Relaxed structures: P6/mmm YCu5(0001) on F-43m AlSb(111)B

3 cells of YCu5(0001) on 4 of AlSb(111)B, with [01-10] along [10-1]; the film is strained by +0.8% and +0.8% in the plane and −0.4% along its normal. The learned potential PET-MAD placed the film on the substrate, for up to three pairs of terminations. DFT then relaxed up to 6 Å on each side of the interface, with the rest of the substrate held and the rest of the film rigid, and the same atoms of each slab alone.

The interface (28 Al, 45 Cu, 28 Sb and 9 Y atoms), relaxed in r2SCAN+rVV10:
110
Lattice="8.7189 0 0 4.3594 7.5508 0 0 0 50.4" pbc="T T F"
Sb 10.893 6.286 7.496
Al 10.906 4.044 9.191
Al 8.959 7.416 9.192
Al 12.836 7.406 9.181
Sb 2.177 1.254 9.716
Al 6.551 3.777 10.123
Sb 6.549 1.226 10.412
Sb 4.338 5.048 10.414
Sb 8.759 5.053 10.416
Al 2.179 1.258 12.681
Al 6.539 1.267 13.049
Al 4.367 5.029 13.05
Al 8.71 5.029 13.052
Sb 4.359 2.517 13.831
Sb 8.719 2.517 13.831
Sb 6.539 6.292 13.831
Sb 10.899 6.292 13.831
Al 4.359 2.517 16.501
Al 8.719 2.517 16.501
Al 6.539 6.292 16.501
Al 10.899 6.292 16.501
Sb 0 0 17.39
Sb 4.359 0 17.39
Sb 2.18 3.775 17.39
Sb 6.539 3.775 17.39
Al 0 0 20.06
Al 4.359 0 20.06
Al 2.18 3.775 20.06
Al 6.539 3.775 20.06
Sb 2.18 1.258 20.95
Sb 6.539 1.258 20.95
Sb 4.359 5.034 20.95
Sb 8.719 5.034 20.95
Al 2.18 1.258 23.62
Al 6.539 1.258 23.62
Al 4.359 5.034 23.62
Al 8.719 5.034 23.62
Sb 4.359 2.517 24.509
Sb 8.719 2.517 24.509
Sb 6.539 6.292 24.509
Sb 10.899 6.292 24.509
Al 4.27 2.465 27.14
Al 8.792 2.471 27.144
Al 6.536 6.379 27.144
Al 10.896 6.291 27.326
Sb 6.531 3.771 27.616
Sb 0.054 0.031 28.218
Sb 4.298 0.028 28.215
Sb 2.173 3.707 28.215
Al 6.545 3.776 30.164
Al 0.599 0.344 30.952
Al 3.777 0.337 30.954
Sb 6.542 1.256 30.994
Al 2.183 3.101 30.954
Sb 4.361 5.035 30.994
Sb 8.734 5.041 30.975
Cu 4.946 1.242 33.027
Cu 8.126 1.249 33.026
Cu 3.551 3.659 33.027
Cu 9.514 3.654 33.03
Y 10.879 6.279 32.997
Cu 5.147 6.409 33.026
Cu 7.923 6.409 33.03
Y 6.54 3.773 33.286
Y 2.176 1.255 33.534
Cu 6.535 1.241 35.012
Cu 4.344 5.035 35.012
Cu 8.735 5.041 35.011
Cu 4.39 2.532 35.084
Cu 8.674 2.536 35.07
Cu 10.895 3.825 35.079
Cu 6.535 6.24 35.071
Cu 8.762 7.519 35.079
Cu 13.024 7.517 35.085
Y 10.888 6.284 37.027
Cu 5.083 1.251 37.051
Cu 7.996 1.263 37.051
Cu 3.627 3.772 37.051
Y 6.539 3.773 37.085
Cu 9.441 3.757 37.05
Cu 5.093 6.289 37.051
Cu 7.977 6.293 37.05
Y 2.181 1.256 37.236
Cu 6.535 1.253 39.057
Cu 4.356 2.512 39.056
Cu 8.713 2.513 39.058
Cu 2.176 3.77 39.057
Cu 4.354 5.03 39.058
Cu 8.715 5.029 39.056
Cu 6.535 6.287 39.057
Cu 4.356 7.546 39.056
Cu 8.713 7.547 39.058
Cu 5.084 1.256 41.03
Cu 7.988 1.254 41.031
Cu 3.628 3.771 41.031
Cu 9.443 3.773 41.03
Cu 5.084 6.29 41.03
Cu 7.988 6.288 41.031
Y 2.174 1.253 41.098
Y 6.534 3.77 41.098
Y 10.893 6.287 41.098
Cu 4.351 -0.001 42.96
Cu 6.533 1.25 42.961
Cu 4.352 2.513 42.96
Cu 8.71 2.516 42.96
Cu 10.893 3.767 42.961
Cu 4.351 5.033 42.96
Cu 8.712 5.029 42.96
Cu 6.533 6.284 42.961
Cu 13.071 7.546 42.96

The strained slab of P6/mmm YCu5(0001) alone (45 Cu and 9 Y atoms), relaxed in r2SCAN+rVV10:
54
Lattice="8.7189 0 0 4.3594 7.5508 0 0 0 23.04" pbc="T T F"
Cu 7.989 1.239 6.583
Cu 5.071 1.26 6.583
Cu 3.63 3.756 6.584
Cu 9.43 3.777 6.583
Cu 5.071 6.293 6.583
Cu 7.989 6.273 6.584
Y 2.171 1.25 6.772
Y 6.53 3.767 6.772
Y 10.89 6.284 6.772
Cu 6.53 1.249 8.573
Cu 4.35 2.507 8.575
Cu 8.71 2.508 8.573
Cu 10.889 3.766 8.573
Cu 4.351 5.024 8.573
Cu 8.709 5.024 8.575
Cu 6.53 6.283 8.573
Cu 8.71 7.542 8.573
Cu 13.069 7.541 8.575
Y 2.17 1.249 10.583
Cu 5.078 1.247 10.565
Cu 7.982 1.251 10.565
Cu 3.623 3.768 10.564
Y 6.53 3.766 10.585
Cu 9.437 3.764 10.565
Cu 5.078 6.281 10.565
Cu 7.982 6.285 10.565
Y 10.889 6.283 10.584
Cu 6.531 1.249 12.556
Cu 4.351 2.508 12.555
Cu 8.709 2.509 12.556
Cu 10.89 3.766 12.556
Cu 4.349 5.026 12.556
Cu 8.711 5.025 12.555
Cu 6.531 6.283 12.556
Cu 8.708 7.543 12.556
Cu 13.07 7.542 12.555
Cu 5.079 1.252 14.529
Cu 7.983 1.25 14.529
Cu 3.624 3.767 14.529
Cu 9.438 3.769 14.529
Cu 5.079 6.286 14.529
Cu 7.983 6.284 14.529
Y 2.17 1.249 14.597
Y 6.529 3.766 14.597
Y 10.888 6.283 14.597
Cu 6.529 1.246 16.46
Cu 4.348 2.509 16.459
Cu 8.706 2.512 16.458
Cu 10.888 3.763 16.46
Cu 4.346 5.029 16.458
Cu 8.707 5.025 16.459
Cu 6.529 6.28 16.46
Cu 8.706 7.546 16.458
Cu 13.067 7.542 16.459

The interface (28 Al, 45 Cu, 28 Sb and 9 Y atoms), relaxed in r2SCAN+rVV10:
110
Lattice="8.7189 0 0 4.3594 7.5508 0 0 0 50.4" pbc="T T F"
Sb 10.893 6.286 7.675
Al 10.906 4.044 9.37
Al 8.959 7.416 9.371
Al 12.836 7.406 9.36
Sb 2.177 1.254 9.895
Al 6.551 3.777 10.301
Sb 6.549 1.226 10.591
Sb 4.338 5.048 10.593
Sb 8.759 5.053 10.595
Al 2.179 1.258 12.86
Al 6.539 1.267 13.228
Al 4.367 5.029 13.229
Al 8.71 5.029 13.231
Sb 4.359 2.517 14.01
Sb 8.719 2.517 14.01
Sb 6.539 6.292 14.01
Sb 10.899 6.292 14.01
Al 4.359 2.517 16.679
Al 8.719 2.517 16.679
Al 6.539 6.292 16.679
Al 10.899 6.292 16.679
Sb 0 0 17.569
Sb 4.359 0 17.569
Sb 2.18 3.775 17.569
Sb 6.539 3.775 17.569
Al 0 0 20.239
Al 4.359 0 20.239
Al 2.18 3.775 20.239
Al 6.539 3.775 20.239
Sb 2.18 1.258 21.129
Sb 6.539 1.258 21.129
Sb 4.359 5.034 21.129
Sb 8.719 5.034 21.129
Al 2.18 1.258 23.798
Al 6.539 1.258 23.798
Al 4.359 5.034 23.798
Al 8.719 5.034 23.798
Sb 4.359 2.517 24.688
Sb 8.719 2.517 24.688
Sb 6.539 6.292 24.688
Sb 10.899 6.292 24.688
Al 4.452 2.478 27.336
Al 8.683 2.524 27.334
Al 6.533 6.384 27.304
Al 11.037 6.26 27.44
Sb 2.218 3.632 28.152
Sb 6.563 3.885 28.213
Sb 8.778 7.503 28.189
Sb 0.095 0.107 28.45
Al 2.207 2.611 30.699
Al 6.328 4.782 30.726
Sb 3.567 5.325 30.67
Al 7.904 7.517 30.701
Al 0.642 0.302 31.404
Sb 9.143 4.986 31.509
Sb 5.154 2.162 31.56
Cu 9.332 2.483 32.712
Cu 6.983 6.315 32.704
Cu 2.771 1.22 32.768
Cu 7.259 1.164 32.824
Cu 2.874 3.708 32.812
Cu 9.333 7.392 32.82
Cu 7.149 3.723 32.861
Cu 4.978 4.968 32.9
Cu 11.545 6.287 32.898
Y 9.319 4.982 34.735
Y 4.951 7.522 34.692
Y 4.981 2.443 34.785
Cu 2.062 2.483 34.815
Cu 7.908 2.487 34.839
Cu 7.836 7.486 34.821
Cu 3.499 4.962 34.874
Cu 6.423 5.027 34.854
Cu 10.763 7.477 34.861
Cu 2.77 1.208 36.816
Cu 7.146 1.214 36.816
Cu 9.331 2.473 36.819
Cu 2.787 3.717 36.831
Cu 7.15 3.735 36.818
Cu 4.965 4.981 36.834
Cu 11.499 6.241 36.844
Cu 7.141 6.25 36.831
Cu 9.309 7.509 36.815
Cu 2.059 2.469 38.82
Y 4.965 2.469 38.764
Cu 7.871 2.469 38.82
Cu 3.512 4.986 38.82
Cu 6.419 4.986 38.82
Y 9.324 4.986 38.764
Y 4.965 7.503 38.764
Cu 7.871 7.503 38.82
Cu 10.778 7.503 38.82
Cu 2.785 1.209 40.809
Cu 7.144 1.209 40.81
Cu 9.324 2.468 40.809
Cu 2.785 3.726 40.81
Cu 7.145 3.726 40.809
Cu 4.965 4.985 40.809
Cu 7.144 6.243 40.81
Cu 11.504 6.243 40.809
Cu 9.324 7.502 40.809
Y 4.962 2.466 42.575
Y 9.321 4.982 42.575
Y 4.962 7.499 42.575
Cu 2.057 2.466 42.813
Cu 7.87 2.468 42.811
Cu 3.51 4.985 42.811
Cu 6.417 4.983 42.813
Cu 7.87 7.502 42.811
Cu 10.776 7.5 42.813

The strained slab of P6/mmm YCu5(0001) alone (45 Cu and 9 Y atoms), relaxed in r2SCAN+rVV10:
54
Lattice="8.7189 0 0 4.3594 7.5508 0 0 0 23.04" pbc="T T F"
Cu 2.783 1.218 6.565
Cu 7.143 1.218 6.55
Cu 9.323 2.478 6.551
Cu 2.784 3.735 6.55
Cu 7.143 3.735 6.565
Cu 4.964 4.994 6.551
Cu 7.143 6.251 6.55
Cu 11.502 6.252 6.565
Cu 9.323 7.511 6.55
Y 4.964 2.477 8.339
Y 9.323 4.994 8.34
Y 4.963 7.511 8.339
Cu 2.052 2.487 8.504
Cu 7.876 2.467 8.504
Cu 3.516 4.984 8.504
Cu 6.411 5.004 8.504
Cu 7.876 7.5 8.504
Cu 10.77 7.521 8.504
Cu 2.785 1.218 10.469
Cu 7.144 1.219 10.479
Cu 9.324 2.477 10.479
Cu 2.785 3.735 10.479
Cu 7.144 3.735 10.47
Cu 4.965 4.993 10.479
Cu 7.144 6.252 10.478
Cu 11.503 6.252 10.469
Cu 9.324 7.51 10.479
Y 4.965 2.477 12.41
Y 9.324 4.993 12.41
Y 4.965 7.51 12.41
Cu 2.059 2.477 12.466
Cu 7.871 2.477 12.466
Cu 3.512 4.994 12.466
Cu 6.418 4.994 12.466
Cu 7.871 7.511 12.466
Cu 10.778 7.51 12.466
Cu 2.785 1.217 14.456
Cu 7.144 1.217 14.456
Cu 9.324 2.476 14.455
Cu 2.784 3.734 14.456
Cu 7.145 3.734 14.456
Cu 4.965 4.993 14.455
Cu 7.144 6.251 14.456
Cu 11.504 6.251 14.456
Cu 9.324 7.51 14.455
Y 4.962 2.474 16.221
Y 9.321 4.99 16.221
Y 4.962 7.507 16.221
Cu 2.057 2.474 16.459
Cu 7.869 2.476 16.457
Cu 3.51 4.993 16.457
Cu 6.417 4.991 16.459
Cu 7.869 7.51 16.457
Cu 10.776 7.508 16.459

The interface (28 Al, 45 Cu, 28 Sb and 9 Y atoms), relaxed in r2SCAN+rVV10:
110
Lattice="8.7189 0 0 4.3594 7.5508 0 0 0 48" pbc="T T F"
Sb 4.366 0.295 7.192
Al 8.725 2.696 7.234
Sb 2.45 3.615 7.19
Sb 6.287 3.62 7.192
Al 6.704 6.192 7.232
Al 10.739 6.187 7.238
Sb 4.363 7.543 7.325
Al 4.37 0.004 9.878
Al 2.187 3.78 9.876
Al 6.548 3.781 9.877
Al 0.009 0.005 10.033
Sb 2.207 1.273 10.842
Sb 6.532 1.274 10.841
Sb 4.367 5.019 10.841
Sb 8.728 5.04 10.818
Al 2.18 1.258 13.496
Al 6.539 1.258 13.496
Al 4.359 5.034 13.496
Al 8.719 5.034 13.496
Sb 4.359 2.517 14.386
Sb 8.719 2.517 14.386
Sb 6.539 6.292 14.386
Sb 10.899 6.292 14.386
Al 4.359 2.517 17.055
Al 8.719 2.517 17.055
Al 6.539 6.292 17.055
Al 10.899 6.292 17.055
Sb 0 0 17.945
Sb 4.359 0 17.945
Sb 2.18 3.775 17.945
Sb 6.539 3.775 17.945
Al 0 0 20.615
Al 4.359 0 20.615
Al 2.18 3.775 20.615
Al 6.539 3.775 20.615
Sb 2.18 1.258 21.504
Sb 6.539 1.258 21.504
Sb 4.359 5.034 21.504
Sb 8.719 5.034 21.504
Al 2.18 1.258 24.174
Al 6.539 1.258 24.174
Al 4.359 5.034 24.174
Al 8.719 5.034 24.174
Sb 4.359 2.511 25.031
Sb 8.721 2.504 25.06
Sb 6.538 6.309 25.086
Sb 10.902 6.304 25.088
Al 4.328 2.343 27.675
Al 8.694 2.345 27.722
Al 6.487 6.34 27.774
Al 10.906 6.304 27.778
Sb 6.568 3.764 28.505
Sb 10.83 3.741 28.56
Sb 8.712 7.458 28.841
Sb 13.049 7.529 28.924
Al 4.41 3.651 30.26
Cu 6.614 7.42 30.944
Cu 6.606 2.421 31.03
Cu 8.797 3.652 30.973
Cu 6.583 4.859 31.008
Cu 10.985 4.871 31.024
Cu 10.967 7.431 30.96
Cu 4.438 1.256 31.061
Cu 2.271 2.423 31.052
Cu 4.423 6.035 31.105
Y 8.782 1.086 32.77
Y 8.784 6.203 32.771
Cu 2.924 1.123 33.008
Cu 5.933 1.118 33.009
Cu 7.4 3.653 33.014
Cu 10.176 3.651 33.027
Cu 5.946 6.157 33.004
Cu 11.618 6.165 33.015
Y 4.429 3.641 33.174
Cu 4.429 1.13 34.979
Cu 2.226 2.379 35.013
Cu 6.621 2.389 35
Cu 8.786 3.642 35.028
Cu 6.628 4.908 35.012
Cu 10.954 4.9 35.011
Cu 4.426 6.16 34.974
Cu 6.609 7.419 35
Cu 10.966 7.421 35.012
Y 8.787 1.128 36.945
Y 4.427 3.645 36.945
Y 8.787 6.162 36.945
Cu 2.974 1.129 37
Cu 5.881 1.128 37.001
Cu 7.334 3.646 37
Cu 10.24 3.645 37.001
Cu 5.881 6.162 37.001
Cu 11.693 6.162 37
Cu 4.427 1.128 38.99
Cu 2.248 2.386 38.99
Cu 6.606 2.386 38.991
Cu 8.787 3.645 38.99
Cu 6.607 4.903 38.99
Cu 10.966 4.903 38.991
Cu 4.427 6.162 38.99
Cu 6.606 7.42 38.991
Cu 10.967 7.42 38.99
Y 8.784 1.125 40.756
Y 4.424 3.642 40.756
Y 8.784 6.159 40.756
Cu 2.972 1.128 40.992
Cu 5.879 1.125 40.994
Cu 7.332 3.645 40.992
Cu 10.239 3.642 40.994
Cu 5.879 6.159 40.994
Cu 11.691 6.162 40.992
